Relaxed point defects in KBiO3 (Cmcm)

Each is one defect in a periodic cell, named by the atoms that it adds and removes. Nearby atoms may have rearranged, and its site needn't be the most stable one. Unless it was free, the lattice is the bulk crystal's, which may come from another functional.

One O vacancy (Bi12K12O35, charge +1, atomic moments summing to 0.8 μB), loosely relaxed in r2SCAN:
59
Lattice="5.0487 8.3253 0 5.0487 -8.3253 0 0 0 -12.5704" pbc="T T T"
Bi 3.431 -0.031 -12.567
Bi 6.643 0.004 -12.549
Bi 8.381 2.761 -12.542
O 1.988 -1.052 -11.372
O 5.036 -0.725 -11.361
O 2.973 1.696 -11.373
O 5.062 4.929 -11.407
O 4.978 -6.199 -11.312
O 3.055 -3.847 -11.334
O 7.951 -1.198 -11.293
O 7.022 1.671 -11.3
K 3.515 -2.061 -9.402
K 8.629 0.62 -9.402
K 1.446 0.668 -9.384
K 3.639 3.398 -9.413
K 6.547 3.454 -9.394
K 6.43 -2.101 -9.31
O 5.066 -6.215 -7.496
O 7.109 -3.876 -7.534
O 3.058 -3.839 -7.52
O 2.004 -1.057 -7.488
O 8.075 -1.084 -7.512
O 5.06 -0.658 -7.487
O 3.048 1.697 -7.505
O 7.079 1.698 -7.516
O 5.058 4.882 -7.504
Bi 6.698 -5.552 -6.283
Bi 3.43 -5.542 -6.303
Bi 3.43 0.002 -6.278
Bi 6.696 0.012 -6.28
Bi 6.697 5.546 -6.298
Bi 3.43 5.554 -6.291
O 5.06 -4.871 -5.096
O 3.087 -1.73 -5.096
O 7.096 -1.68 -5.062
O 5.062 0.675 -5.073
O 8.103 1.093 -5.08
O 7.056 3.836 -5.091
O 3.018 3.877 -5.055
O 5.069 6.216 -5.093
O 2.047 1.087 -5.05
K 3.544 -3.503 -3.171
K 6.464 -3.376 -3.163
K 1.557 -0.738 -3.215
K 8.728 -0.579 -3.208
K 6.54 2.065 -3.16
K 3.606 2.174 -3.145
O 4.929 -4.955 -1.253
O 7.098 -1.612 -1.28
O 2.017 0.965 -1.291
O 5.181 6.306 -1.28
O 3.129 -1.744 -1.201
O 5.032 0.72 -1.161
O 8.087 1.041 -1.157
O 6.995 3.828 -1.194
O 2.89 3.92 -1.005
Bi 6.552 -5.749 -0.108
Bi 3.56 5.712 -0.139
Bi 1.704 -2.768 -0.006

One Bi vacancy (Bi11K12O36, charge -5), relaxed in r2SCAN:
59
Lattice="5.0487 8.3253 0 5.0487 -8.3253 0 0 0 -12.5704" pbc="T T T"
Bi 8.35 2.828 -12.511
Bi 6.575 5.676 -12.493
O 4.905 4.634 -11.529
O 6.954 -3.886 -11.407
O 8.072 -1.108 -11.449
O 2.823 1.685 -11.421
O 4.92 -6.195 -11.314
O 2.967 -3.805 -11.288
O 6.963 1.752 -11.314
O 5.312 -0.61 -11.05
O 1.337 -1.412 -10.881
K 3.589 -1.826 -9.739
K 3.586 3.324 -9.657
K 8.605 0.573 -9.626
K 1.457 0.68 -9.551
K 6.574 -2.194 -9.479
K 6.513 3.566 -9.461
O 5.174 -6.254 -7.486
O 7.214 -3.881 -7.512
O 3.168 -3.815 -7.533
O 8.209 -1.096 -7.507
O 2.136 -1.047 -7.499
O 5.181 -0.73 -7.456
O 3.168 1.684 -7.532
O 7.187 1.705 -7.531
O 5.172 4.841 -7.448
Bi 3.537 -5.53 -6.315
Bi 1.773 -2.75 -6.289
Bi 3.553 0.001 -6.288
Bi 6.822 0 -6.29
Bi 1.772 2.751 -6.287
Bi 3.537 5.533 -6.263
O 5.172 -4.843 -5.125
O 5.182 0.733 -5.123
O 2.134 1.046 -5.078
O 8.209 1.097 -5.073
O 7.214 3.884 -5.065
O 5.175 6.258 -5.093
O 3.168 -1.682 -5.044
O 7.186 -1.704 -5.047
O 3.169 3.819 -5.046
K 6.515 -3.568 -3.116
K 6.58 2.198 -3.099
K 1.47 -0.679 -3.014
K 8.615 -0.572 -2.957
K 3.591 -3.313 -2.909
K 3.593 1.84 -2.848
O 1.359 1.406 -1.68
O 5.306 0.603 -1.546
O 6.97 -1.751 -1.271
O 2.967 3.806 -1.285
O 4.922 6.196 -1.26
O 6.956 3.89 -1.168
O 2.825 -1.682 -1.135
O 8.078 1.112 -1.133
O 4.909 -4.642 -1.049
Bi 6.58 -5.676 -0.074
Bi 8.349 -2.826 -0.065
Bi 6.468 0.003 -0.013

One Bi vacancy (Bi11K12O36, charge -3, atomic moments summing to 1.6 μB), loosely relaxed in r2SCAN:
59
Lattice="5.0487 8.3253 0 5.0487 -8.3253 0 0 0 -12.5704" pbc="T T T"
Bi 8.335 2.809 -12.546
Bi 6.575 -5.635 -12.416
O 8.08 -1.081 -11.458
O 5.003 4.823 -11.484
O 2.943 -3.707 -11.443
O 6.906 1.82 -11.364
O 7.031 -3.874 -11.266
O 2.726 1.527 -11.325
O 4.849 -6.08 -11.203
O 1.232 -1.248 -11.118
O 5.325 -0.572 -11.021
K 3.53 -1.742 -9.821
K 8.471 0.613 -9.628
K 3.726 3.228 -9.646
K 6.642 3.601 -9.471
K 6.541 -2.18 -9.421
K 1.324 0.689 -9.385
O 7.25 -3.899 -7.519
O 3.215 -3.82 -7.517
O 2.164 -1.06 -7.516
O 8.233 -1.08 -7.516
O 5.2 -0.7 -7.465
O 3.162 1.679 -7.519
O 7.198 1.73 -7.495
O 5.206 4.859 -7.494
O 5.188 -6.235 -7.445
Bi 3.565 -5.53 -6.279
Bi 1.797 -2.759 -6.311
Bi 3.57 0.002 -6.288
Bi 6.843 0.001 -6.29
Bi 1.797 2.76 -6.264
Bi 3.566 5.532 -6.298
O 5.205 -4.857 -5.082
O 3.162 -1.676 -5.057
O 7.197 -1.728 -5.084
O 5.202 0.703 -5.114
O 2.163 1.061 -5.059
O 8.235 1.08 -5.065
O 3.215 3.823 -5.06
O 7.25 3.9 -5.058
O 5.19 6.237 -5.13
K 1.33 -0.687 -3.185
K 6.552 2.18 -3.155
K 6.646 -3.603 -3.105
K 8.477 -0.612 -2.955
K 3.729 -3.225 -2.925
K 3.537 1.747 -2.757
O 5.324 0.561 -1.573
O 1.238 1.253 -1.457
O 4.849 6.083 -1.367
O 7.031 3.875 -1.306
O 6.915 -1.819 -1.225
O 2.726 -1.527 -1.244
O 5.007 -4.817 -1.085
O 8.099 1.085 -1.118
O 2.946 3.709 -1.126
Bi 6.573 5.635 -0.154
Bi 8.332 -2.805 -0.027
Bi 6.447 0.002 -0.014

One Bi vacancy (Bi11K12O36, charge -1, atomic moments summing to 3.3 μB), loosely relaxed in r2SCAN:
59
Lattice="5.0487 8.3253 0 5.0487 -8.3253 0 0 0 -12.5704" pbc="T T T"
Bi 6.549 -0.093 -12.392
O 2.94 -3.723 -11.477
O 5.006 4.774 -11.487
O 4.878 -6.159 -11.352
O 7.044 -4.037 -11.291
O 8.101 -1.19 -11.347
O 7.018 1.734 -11.285
O 2.945 1.798 -11.348
O 1.241 -1.282 -11.069
O 5.145 -0.626 -11.09
K 3.518 -1.906 -9.685
K 8.674 0.575 -9.522
K 6.487 -2.223 -9.379
K 1.507 0.753 -9.402
K 3.764 3.41 -9.448
K 6.682 3.539 -9.435
O 5.207 -6.223 -7.47
O 7.232 -3.88 -7.504
O 3.227 -3.806 -7.539
O 8.219 -1.087 -7.517
O 2.166 -1.033 -7.529
O 5.203 -0.667 -7.469
O 3.184 1.706 -7.505
O 7.221 1.727 -7.507
O 5.204 4.88 -7.514
Bi 3.576 -5.518 -6.298
Bi 1.8 -2.741 -6.339
Bi 3.573 0.017 -6.289
Bi 6.849 0.012 -6.291
Bi 1.798 2.771 -6.263
Bi 3.561 5.54 -6.295
O 5.204 -4.851 -5.095
O 7.189 -1.718 -5.088
O 3.136 -1.645 -5.059
O 5.203 0.684 -5.089
O 2.157 1.072 -5.063
O 8.217 1.11 -5.055
O 3.22 3.828 -5.06
O 7.275 3.936 -5.089
O 5.191 6.22 -5.142
K 1.215 -0.657 -3.267
K 6.443 2.339 -3.287
K 6.614 -3.546 -3.192
K 3.683 -3.143 -2.969
K 8.366 -0.627 -2.978
K 3.523 1.654 -2.828
O 5.485 0.7 -1.465
O 1.43 0.986 -1.297
O 7.002 3.941 -1.324
O 4.818 6.102 -1.328
O 4.902 -4.9 -1.239
O 2.667 -1.348 -1.189
O 7.873 1.072 -1.169
O 2.888 3.695 -1.234
O 6.87 -1.84 -1.111
Bi 6.551 5.669 -0.132
Bi 6.506 -5.657 -0.033
Bi 8.281 2.817 -0.02
Bi 3.294 5.432 -0.012

One interstitial O atom (Bi12K12O37, charge -2), loosely relaxed in r2SCAN:
61
Lattice="5.0487 8.3253 0 5.0487 -8.3253 0 0 0 -12.5704" pbc="T T T"
Bi 3.452 0.003 -12.568
Bi 6.694 -0.008 -12.527
Bi 6.676 5.546 -12.512
Bi 3.399 5.562 -12.512
O 5.192 -6.514 -11.593
O 7.011 -3.895 -11.387
O 3.131 1.747 -11.381
O 7.117 1.732 -11.396
O 3.613 -3.991 -11.313
O 8.021 -1.074 -11.268
O 2.07 -0.946 -11.316
O 5.07 -0.624 -11.304
O 4.89 4.935 -11.203
O 4.03 -4.348 -10.006
K 6.31 -2.273 -9.486
K 1.444 0.779 -9.452
K 6.545 3.518 -9.496
K 8.608 0.765 -9.436
K 3.562 3.445 -9.409
K 3.447 -1.904 -9.344
O 7.967 -1.066 -7.552
O 6.989 -3.856 -7.507
O 2.978 1.725 -7.453
O 6.966 1.747 -7.51
O 4.98 4.896 -7.456
O 4.981 -6.238 -7.432
O 2.942 -3.781 -7.446
O 1.879 -1.002 -7.412
O 4.942 -0.655 -7.445
Bi 6.609 -5.528 -6.254
Bi 8.373 -2.751 -6.308
Bi 6.606 0.027 -6.305
Bi 8.377 2.815 -6.273
Bi 3.327 0.032 -6.214
Bi 6.596 5.582 -6.218
O 4.976 -4.817 -5.084
O 6.956 -1.691 -5.094
O 8.032 1.071 -5.086
O 2.976 3.882 -5.066
O 2.946 -1.658 -4.993
O 5 0.696 -5.048
O 1.946 1.126 -4.994
O 6.987 3.865 -5.003
O 4.939 6.244 -5.046
K 3.646 2.164 -3.161
K 3.604 -3.386 -3.116
K 6.514 -3.442 -3.116
K 8.535 -0.783 -3.149
K 6.55 2.054 -3.09
K 1.368 -0.625 -3.044
O 5.182 -4.983 -1.342
O 8.143 0.913 -1.252
O 2.151 1.102 -1.293
O 7.001 -1.735 -1.156
O 3.085 -1.633 -1.236
O 5.111 0.695 -1.177
O 7.263 3.755 -1.231
O 3.11 3.888 -1.246
O 4.995 6.247 -1.146
Bi 3.561 -5.697 -0.119
Bi 1.733 2.755 -0.071

One interstitial O atom (Bi12K12O37, charge -1, atomic moments summing to 0.8 μB), loosely relaxed in r2SCAN:
61
Lattice="5.0487 8.3253 0 5.0487 -8.3253 0 0 0 -12.5704" pbc="T T T"
Bi 3.458 -0.004 -12.568
Bi 6.706 -0.017 -12.536
Bi 6.687 5.546 -12.519
Bi 3.416 5.551 -12.52
O 5.181 -6.477 -11.575
O 3.617 -3.924 -11.368
O 7.037 -3.899 -11.385
O 3.123 1.728 -11.375
O 7.133 1.731 -11.405
O 8.041 -1.086 -11.279
O 2.061 -0.973 -11.324
O 5.078 -0.635 -11.316
O 4.942 4.912 -11.232
O 3.958 -4.287 -10.055
K 6.314 -2.275 -9.487
K 1.437 0.768 -9.454
K 6.527 3.497 -9.48
K 8.604 0.742 -9.434
K 3.571 3.444 -9.409
K 3.451 -1.866 -9.323
O 6.988 -3.856 -7.504
O 7.961 -1.067 -7.543
O 2.968 1.719 -7.453
O 6.973 1.744 -7.498
O 4.969 -6.221 -7.434
O 2.942 -3.776 -7.43
O 1.87 -1.003 -7.399
O 4.942 -0.645 -7.434
O 4.979 4.898 -7.447
Bi 6.604 -5.529 -6.256
Bi 8.369 -2.749 -6.303
Bi 6.605 0.028 -6.294
Bi 8.374 2.813 -6.265
Bi 3.321 0.032 -6.209
Bi 6.591 5.582 -6.213
O 4.97 -4.825 -5.082
O 6.964 -1.685 -5.085
O 8.026 1.078 -5.078
O 2.967 3.883 -5.066
O 2.945 -1.664 -4.994
O 4.994 0.695 -5.047
O 1.941 1.125 -4.997
O 6.983 3.866 -5.002
O 4.938 6.24 -5.049
K 8.556 -0.763 -3.155
K 3.633 2.159 -3.159
K 3.599 -3.398 -3.117
K 6.509 -3.437 -3.111
K 6.534 2.074 -3.086
K 1.383 -0.637 -3.046
O 5.175 -4.982 -1.336
O 8.135 0.931 -1.269
O 2.147 1.088 -1.283
O 3.085 -1.659 -1.225
O 7.034 -1.737 -1.165
O 5.114 0.678 -1.177
O 7.236 3.774 -1.214
O 3.114 3.879 -1.243
O 5.029 6.23 -1.149
Bi 3.558 -5.699 -0.128
Bi 1.737 2.749 -0.067

One interstitial Bi atom (Bi13K12O36, charge +5), loosely relaxed in r2SCAN:
61
Lattice="5.0487 8.3253 0 5.0487 -8.3253 0 0 0 -12.5704" pbc="T T T"
Bi 3.419 -5.495 -12.528
Bi 6.681 -0.039 -12.523
Bi 3.42 0.054 -12.523
Bi 1.754 2.858 -12.512
Bi 6.627 5.677 -12.517
O 7.101 -3.763 -11.367
O 8.106 -1.051 -11.367
O 5.02 4.998 -11.372
O 1.991 -1.002 -11.273
O 5.051 -0.61 -11.288
O 3.102 1.766 -11.272
O 4.899 -5.969 -10.993
O 3.004 -3.991 -11.005
O 7.26 1.756 -11.021
Bi 3.36 -5.528 -9.442
K 6.484 -2.104 -9.438
K 3.571 -1.966 -9.43
K 1.449 0.932 -9.439
K 5.162 1.279 -9.433
K 3.723 3.759 -9.429
K 4.832 6.907 -9.425
O 4.907 -5.977 -7.864
O 2.998 -4.008 -7.896
O 7.271 1.737 -7.87
O 1.976 -1.005 -7.594
O 5.035 -0.61 -7.576
O 3.089 1.767 -7.596
O 7.082 -3.765 -7.504
O 8.092 -1.058 -7.491
O 5.003 4.999 -7.48
Bi 3.402 -5.498 -6.357
Bi 6.768 -5.474 -6.368
Bi 6.665 -0.048 -6.339
Bi 3.402 0.061 -6.344
Bi 6.599 5.694 -6.331
Bi 8.441 -2.722 -6.18
O 5.061 -4.903 -5.257
O 7.1 3.963 -5.254
O 3.055 -1.669 -5.181
O 5.063 0.779 -5.224
O 1.935 1.106 -5.208
O 7.982 1.164 -5.217
O 3.031 3.862 -5.06
O 5.049 6.297 -5.052
O 7.019 -1.642 -5.034
K 3.556 -3.327 -3.157
K 8.603 -0.487 -3.154
K 3.497 2.076 -3.156
K 6.493 -3.426 -3.138
K 1.473 -0.614 -3.138
K 6.451 2.279 -3.146
O 7.044 -1.636 -1.254
O 3.064 3.871 -1.24
O 5.08 6.295 -1.231
O 3.076 -1.68 -1.106
O 5.079 0.777 -1.075
O 1.961 1.108 -1.094
O 8.006 1.159 -1.085
O 7.114 3.96 -1.062
O 5.088 -4.909 -1.047
Bi 3.421 5.612 -0.109

One interstitial Bi atom (Bi13K12O36, charge +4, atomic moments summing to 0.9 μB), loosely relaxed in r2SCAN:
61
Lattice="5.0487 8.3253 0 5.0487 -8.3253 0 0 0 -12.5704" pbc="T T T"
Bi 6.745 -5.471 -12.507
Bi 6.685 -0.01 -12.518
Bi 3.407 0.057 -12.515
Bi 6.648 5.645 -12.498
O 7.073 -3.758 -11.364
O 8.109 -1.045 -11.361
O 5.014 4.987 -11.359
O 1.983 -1.003 -11.262
O 5.048 -0.596 -11.283
O 3.084 1.773 -11.276
O 4.948 -5.983 -11.131
O 2.985 -3.949 -11.11
O 7.223 1.745 -11.122
K 6.503 -2.071 -9.434
K 3.585 -1.987 -9.434
K 1.422 0.961 -9.434
K 5.168 1.299 -9.433
Bi 8.391 2.801 -9.435
K 3.686 3.759 -9.435
K 4.86 6.899 -9.433
O 2.984 -3.95 -7.758
O 4.949 -5.984 -7.736
O 7.224 1.742 -7.746
O 1.982 -1.005 -7.606
O 5.047 -0.597 -7.587
O 3.084 1.771 -7.592
O 7.072 -3.76 -7.506
O 8.106 -1.048 -7.507
O 5.013 4.985 -7.511
Bi 6.744 -5.472 -6.362
Bi 6.683 -0.011 -6.35
Bi 3.407 0.055 -6.353
Bi 6.645 5.643 -6.37
Bi 3.414 -5.496 -6.278
Bi 3.408 5.603 -6.21
O 5.076 -4.882 -5.181
O 3.068 -1.682 -5.199
O 5.062 0.766 -5.216
O 1.951 1.105 -5.201
O 8.009 1.145 -5.158
O 7.086 3.951 -5.184
O 7.041 -1.632 -5.059
O 3.039 3.868 -5.072
O 5.08 6.277 -5.091
K 6.506 -3.405 -3.148
K 3.569 -3.328 -3.15
K 1.498 -0.647 -3.149
K 8.631 -0.532 -3.149
K 3.478 2.089 -3.149
K 6.43 2.24 -3.149
O 7.042 -1.63 -1.24
O 3.041 3.87 -1.225
O 5.081 6.279 -1.206
O 5.076 -4.882 -1.118
O 3.07 -1.68 -1.099
O 5.063 0.765 -1.082
O 1.951 1.106 -1.097
O 8.01 1.147 -1.14
O 7.087 3.953 -1.114
Bi 3.409 5.607 -0.089
Bi 3.414 -5.493 -0.02

O in place of one K atom (Bi12K11O37, charge +1), loosely relaxed in r2SCAN:
60
Lattice="5.0487 8.3253 0 5.0487 -8.3253 0 0 0 -12.5704" pbc="T T T"
Bi 6.526 -5.424 -12.481
Bi 6.675 -0.01 -12.536
Bi 3.41 -0.098 -12.375
O 5.016 4.846 -11.451
O 4.952 -6.18 -11.355
O 2.989 -3.842 -11.411
O 8.14 -1.063 -11.387
O 7.032 1.676 -11.353
O 7.062 -3.799 -11.299
O 1.902 -1.123 -11.315
O 5.085 -0.797 -11.314
O 2.999 1.501 -10.66
K 3.524 -2.137 -9.43
K 6.559 -1.956 -9.429
K 9.888 0.098 -9.43
O 2.43 0.914 -9.427
K 6.638 3.308 -9.428
K 3.698 3.731 -9.43
O 2.998 1.502 -8.194
O 7.067 -3.796 -7.56
O 4.957 -6.177 -7.507
O 1.904 -1.121 -7.548
O 8.144 -1.062 -7.476
O 5.088 -0.79 -7.548
O 7.038 1.68 -7.504
O 2.994 -3.842 -7.447
O 5.021 4.85 -7.411
Bi 3.411 -0.096 -6.487
Bi 6.53 -5.421 -6.379
Bi 6.682 -0.009 -6.324
Bi 8.374 2.764 -6.259
Bi 6.645 5.546 -6.238
Bi 3.406 5.582 -6.247
O 2.093 1.157 -5.408
O 4.962 0.721 -5.268
O 4.989 -4.873 -5.073
O 7 -1.699 -5.072
O 2.99 -1.625 -5.087
O 2.946 3.841 -5.113
O 8.021 1.071 -5.034
O 7.014 3.855 -5.014
O 5.025 6.23 -5.019
K 3.533 -3.381 -3.142
K 6.452 -3.434 -3.146
K 8.582 -0.68 -3.143
K 1.453 -0.525 -3.147
K 3.462 2.084 -3.145
K 6.404 2.089 -3.148
O 8.013 1.072 -1.255
O 7.006 3.852 -1.277
O 5.02 6.228 -1.27
O 4.983 -4.875 -1.213
O 6.995 -1.7 -1.218
O 2.984 -1.627 -1.204
O 2.94 3.838 -1.177
O 4.957 0.72 -1.026
O 2.087 1.153 -0.882
Bi 6.64 5.541 -0.053
Bi 8.365 2.764 -0.029
Bi 3.4 5.578 -0.044

O in place of one K atom (Bi12K11O37, charge +3), loosely relaxed in r2SCAN:
60
Lattice="5.0487 8.3253 0 5.0487 -8.3253 0 0 0 -12.5704" pbc="T T T"
Bi 6.71 0.01 -12.46
O 1.954 -1.057 -11.455
O 5.02 -6.167 -11.45
O 3 -3.788 -11.447
O 5.004 4.863 -11.444
O 7.092 -3.904 -11.337
O 8.086 -1.11 -11.286
O 5.006 -0.705 -11.303
O 7.054 1.69 -11.283
O 3.484 1.329 -10.527
K 3.383 -2.088 -9.43
K 6.405 -2.128 -9.428
K 9.766 0.202 -9.431
O 2.888 0.919 -9.432
K 6.608 3.392 -9.429
K 3.682 3.816 -9.43
O 3.489 1.324 -8.34
O 8.093 -1.108 -7.572
O 5.01 -0.7 -7.557
O 7.062 1.69 -7.581
O 7.098 -3.9 -7.521
O 5.028 -6.168 -7.409
O 3.005 -3.789 -7.412
O 1.961 -1.056 -7.402
O 5.009 4.866 -7.42
Bi 6.716 0.014 -6.401
Bi 8.439 -2.73 -6.262
Bi 8.35 2.77 -6.285
Bi 6.472 -5.345 -6.166
Bi 3.45 -0.215 -6.21
Bi 6.595 5.515 -6.193
O 2.172 1.206 -5.358
O 6.946 -1.677 -5.163
O 5.035 0.68 -5.196
O 8.067 1.039 -5.11
O 6.883 3.751 -5.079
O 4.87 -4.827 -4.985
O 2.87 3.958 -4.987
O 4.986 6.255 -5.025
O 2.946 -1.742 -4.921
K 3.328 -3.594 -3.145
K 6.224 -3.195 -3.146
K 8.498 -0.746 -3.143
K 1.339 -0.387 -3.144
K 6.502 1.944 -3.146
K 3.607 2.244 -3.144
O 2.942 -1.742 -1.367
O 4.867 -4.831 -1.309
O 2.864 3.957 -1.302
O 4.98 6.253 -1.262
O 8.062 1.038 -1.179
O 6.881 3.753 -1.215
O 6.94 -1.678 -1.131
O 5.028 0.682 -1.091
O 2.166 1.204 -0.931
Bi 6.465 -5.347 -0.122
Bi 3.445 -0.217 -0.077
Bi 6.593 5.514 -0.096
Bi 8.429 -2.732 -0.027
Bi 8.344 2.773 -0.007

O in place of one K atom (Bi12K11O37, charge -1), loosely relaxed in r2SCAN:
60
Lattice="5.0487 8.3253 0 5.0487 -8.3253 0 0 0 -12.5704" pbc="T T T"
Bi 6.589 -5.556 -12.564
Bi 6.681 -0.03 -12.555
Bi 8.398 2.744 -12.56
Bi 3.372 5.523 -12.546
O 1.89 -1.106 -11.464
O 4.968 -6.265 -11.39
O 2.994 -3.849 -11.376
O 5.032 -0.782 -11.435
O 6.979 1.684 -11.377
O 5.012 4.819 -11.382
O 7.038 -3.871 -11.315
O 8.101 -1.086 -11.345
O 3.092 1.622 -11.27
O 2.619 1.147 -10.03
K 5.1 -8.164 -9.395
K 6.468 -2.006 -9.397
K 3.422 -1.819 -9.435
K 6.551 3.345 -9.43
K 3.54 3.463 -9.326
O 2.988 -3.799 -7.507
O 7.001 -3.807 -7.455
O 8.078 -1.039 -7.476
O 7.002 1.728 -7.482
O 4.997 4.919 -7.472
O 5.013 -6.197 -7.442
O 1.896 -1.003 -7.443
O 4.991 -0.66 -7.449
O 3.046 1.773 -7.386
Bi 3.37 -5.53 -6.302
Bi 8.41 -2.744 -6.256
Bi 3.353 0.036 -6.255
Bi 6.647 0.028 -6.289
Bi 6.636 5.58 -6.279
Bi 6.632 -5.53 -6.248
O 4.987 -4.848 -5.055
O 5.013 0.677 -5.053
O 8.05 1.1 -5.056
O 7 3.859 -5.078
O 2.994 -1.685 -5.044
O 7.011 -1.664 -5.042
O 1.959 1.102 -4.996
O 2.974 3.895 -5.016
O 5.005 6.218 -5.042
K 3.528 -3.506 -3.18
K 6.481 2.071 -3.159
K 6.442 -3.418 -3.128
K 1.402 -0.672 -3.146
K 8.587 -0.674 -3.148
K 3.57 2.14 -3.142
O 2.995 -1.79 -1.301
O 4.983 -4.879 -1.203
O 7.04 -1.725 -1.212
O 5.049 0.62 -1.232
O 2.026 1.073 -1.226
O 8.062 1.05 -1.23
O 2.982 3.83 -1.2
O 7 3.792 -1.241
O 4.989 6.158 -1.234
Bi 3.397 -0.129 -0.089
Bi 6.62 5.489 -0.039

O in place of one K atom (Bi12K11O37, charge -3), loosely relaxed in r2SCAN:
60
Lattice="5.0487 8.3253 0 5.0487 -8.3253 0 0 0 -12.5704" pbc="T T T"
Bi 3.469 -5.548 -12.498
Bi 6.775 0.011 -12.525
Bi 6.653 5.524 -12.495
O 3.303 1.952 -11.676
O 5.158 -6.27 -11.457
O 6.956 -3.832 -11.446
O 1.915 -0.634 -11.369
O 5.097 -0.622 -11.386
O 8.14 -1.103 -11.335
O 7.169 1.651 -11.267
O 4.896 4.793 -11.306
O 3.092 -3.931 -11.218
O 1.895 -0.128 -10.05
K 6.509 -2.07 -9.463
K 3.239 3.168 -9.477
K 3.508 -1.988 -9.416
K 9.521 0.359 -9.415
K 6.366 3.355 -9.432
O 7.006 -3.857 -7.476
O 2.982 -3.85 -7.492
O 8.073 -1.083 -7.517
O 5.016 -0.699 -7.461
O 7.068 1.69 -7.517
O 5.037 -6.22 -7.424
O 1.945 -1.068 -7.419
O 3.077 1.741 -7.369
O 5.008 4.836 -7.447
Bi 3.39 -5.548 -6.282
Bi 6.669 0.005 -6.31
Bi 3.375 5.545 -6.288
Bi 6.651 -5.563 -6.225
Bi 3.377 -0.01 -6.241
Bi 6.643 5.546 -6.24
O 7.03 -1.685 -5.071
O 5.054 0.671 -5.068
O 8.081 1.061 -5.066
O 5 -4.856 -5.036
O 3.015 -1.712 -4.993
O 1.988 1.077 -4.979
O 7.03 3.828 -5.029
O 2.969 3.89 -5.014
O 4.99 6.206 -5.039
K 3.691 2.18 -3.19
K 3.497 -3.451 -3.062
K 6.403 -3.365 -3.148
K 1.405 -0.693 -3.09
K 8.587 -0.703 -3.125
K 6.617 2.07 -3.09
O 2.049 1.139 -1.392
O 2.969 3.922 -1.36
O 5.016 -4.846 -1.256
O 5.216 0.715 -1.279
O 4.965 6.151 -1.267
O 7.035 -1.677 -1.203
O 3.052 -1.617 -1.213
O 8.18 1.066 -1.177
O 7.085 3.794 -1.14
Bi 6.696 -5.539 -0.131
Bi 3.536 0.125 -0.129
Bi 3.396 5.519 -0.016

O in place of one K atom (Bi12K11O37, charge +2, atomic moments summing to 0.9 μB), loosely relaxed in r2SCAN:
60
Lattice="5.0487 8.3253 0 5.0487 -8.3253 0 0 0 -12.5704" pbc="T T T"
Bi 3.434 -0.161 -12.505
Bi 6.691 -0.006 -12.496
O 5.006 4.856 -11.459
O 5.005 -6.162 -11.425
O 2.993 -3.827 -11.421
O 1.941 -1.095 -11.378
O 7.066 -3.838 -11.342
O 8.125 -1.085 -11.342
O 5.049 -0.76 -11.318
O 7.046 1.677 -11.317
O 3.162 1.464 -10.56
K 3.495 -2.137 -9.429
K 6.497 -2.03 -9.43
K 9.877 0.125 -9.431
O 2.665 0.875 -9.428
K 6.581 3.345 -9.429
K 3.658 3.828 -9.43
O 3.163 1.465 -8.297
O 7.066 -3.838 -7.518
O 1.942 -1.095 -7.483
O 8.128 -1.087 -7.519
O 5.052 -0.76 -7.543
O 7.049 1.677 -7.544
O 5.008 -6.162 -7.437
O 2.996 -3.827 -7.438
O 5.007 4.852 -7.402
Bi 3.436 -0.162 -6.356
Bi 6.695 -0.006 -6.365
Bi 8.353 2.762 -6.272
Bi 6.498 -5.363 -6.238
Bi 6.624 5.519 -6.218
Bi 3.395 5.592 -6.239
O 2.134 1.179 -5.402
O 4.992 0.691 -5.224
O 6.982 -1.681 -5.102
O 8.037 1.054 -5.073
O 4.919 -4.864 -4.997
O 2.972 -1.69 -5.013
O 6.949 3.8 -5.042
O 2.916 3.9 -5.021
O 5.015 6.244 -5.023
K 3.429 -3.484 -3.144
K 6.34 -3.305 -3.146
K 8.562 -0.695 -3.144
K 1.422 -0.459 -3.145
K 6.443 2.015 -3.146
K 3.525 2.133 -3.144
O 4.916 -4.866 -1.293
O 2.971 -1.689 -1.278
O 2.915 3.901 -1.268
O 5.014 6.247 -1.266
O 6.978 -1.681 -1.188
O 8.034 1.054 -1.217
O 6.945 3.801 -1.249
O 4.99 0.694 -1.066
O 2.132 1.179 -0.887
Bi 6.496 -5.362 -0.053
Bi 6.625 5.52 -0.072
Bi 3.392 5.594 -0.051
Bi 8.349 2.763 -0.018

O in place of one Bi atom (Bi11K12O37, charge +1, atomic moments summing to 1.6 μB), loosely relaxed in r2SCAN:
60
Lattice="5.0487 8.3253 0 5.0487 -8.3253 0 0 0 -12.5704" pbc="T T T"
Bi 8.303 -2.806 -12.534
Bi 6.701 0.045 -12.548
Bi 1.659 2.694 -12.312
O 1.744 -0.926 -11.74
O 2.933 -3.749 -11.462
O 7.045 1.783 -11.388
O 6.941 -3.783 -11.269
O 8.062 -1.057 -11.344
O 5.117 -0.586 -11.269
O 4.96 4.917 -11.345
O 4.931 -6.16 -11.231
O 2.98 1.715 -11.195
K 3.525 -1.954 -9.589
K 1.458 0.68 -9.36
K 8.613 0.669 -9.402
K 6.575 3.445 -9.38
K 3.645 3.47 -9.377
K 6.501 -2.127 -9.265
O 3.154 -3.829 -7.551
O 5.154 -6.213 -7.463
O 7.154 -3.847 -7.454
O 2.125 -1.055 -7.536
O 8.184 -1.072 -7.474
O 5.151 -0.647 -7.475
O 3.116 1.71 -7.497
O 7.146 1.721 -7.473
O 5.143 4.897 -7.51
Bi 3.525 -5.528 -6.291
Bi 1.744 -2.756 -6.34
Bi 3.519 0.022 -6.292
Bi 6.789 0.007 -6.257
Bi 1.74 2.778 -6.25
Bi 3.519 5.543 -6.262
O 5.153 -4.872 -5.053
O 3.099 -1.661 -5.079
O 7.141 -1.72 -5.051
O 5.139 0.674 -5.068
O 2.104 1.072 -5.057
O 7.22 3.923 -5.082
O 5.155 6.208 -5.105
O 8.175 1.107 -5.043
O 3.179 3.819 -5.039
K 1.33 -0.68 -3.336
K 6.463 2.262 -3.308
K 3.776 -3.303 -3.203
K 6.683 -3.532 -3.147
K 8.526 -0.643 -3.106
K 3.487 1.934 -2.992
O 7.196 3.912 -1.377
O 5.275 0.812 -1.349
O 8.031 1.119 -1.255
O 4.881 6.061 -1.295
O 5.18 -5.058 -1.151
O 6.94 -1.708 -1.173
O 2.793 -1.449 -1.159
O 2.976 3.733 -1.092
O 1.708 0.623 -0.995
O 2.532 -0.324 -0.27
Bi 6.479 5.396 -0.113
Bi 3.446 -5.537 -0.023
